Relaxed crystal structures

Ag2Au7 (P-31m), relaxed in r2SCAN:
{"group": "P-31m", "cell": {"a": 5.038, "c": 7.149}, "sites": [["Ag", "2c", "1/3", "2/3", 0], ["Au", "1a", 0, 0, 0], ["Au", "6k", 0.3341, 0, 0.3307]]}

Li5Ag (C2/m), relaxed in r2SCAN:
{"group": "C2/m", "cell": {"a": 9.126, "b": 4.22, "c": 5.832, "beta": 107.99}, "sites": [["Li", "2a", 0, 0, 0], ["Li", "4i", 0.329, 0, 0.6572], ["Li", "4i", 0.3465, 0, 0.1897], ["Ag", "2c", 0, 0, 0.5]]}

Li8Ag (I4/mmm), relaxed in r2SCAN:
{"group": "I4/mmm", "cell": {"a": 8.958, "c": 4.225}, "sites": [["Ag", "2a", 0, 0, 0], ["Li", "8h", 0.3429, 0.3429, 0], ["Li", "8i", 0.3232, 0, 0]]}

Li5Ag (C2/m), relaxed in PBEsol:
{"group": "C2/m", "cell": {"a": 9.012, "b": 4.174, "c": 5.764, "beta": 107.67}, "sites": [["Li", "2a", 0, 0, 0], ["Li", "4i", 0.3298, 0, 0.6574], ["Li", "4i", 0.3457, 0, 0.1889], ["Ag", "2c", 0, 0, 0.5]]}
